Relaxed crystal structures

Ti5Se8 (P-3m1), relaxed in PBEsol:
{"group": "P-3m1", "cell": {"a": 7.052, "c": 6.007}, "sites": [["Ti", "1a", 0, 0, 0], ["Ti", "3e", 0.5, 0, 0], ["Ti", "1b", 0, 0, 0.5], ["Se", "2d", "1/3", "2/3", 0.2496], ["Se", "6i", 0.8304, 0.1696, 0.2605]]}

TiSe (P63/mmc), relaxed in PBEsol:
{"group": "P6_3/mmc", "cell": {"a": 3.355, "c": 6.76}, "sites": [["Ti", "2a", 0, 0, 0], ["Se", "2c", "1/3", "2/3", 0.25]]}
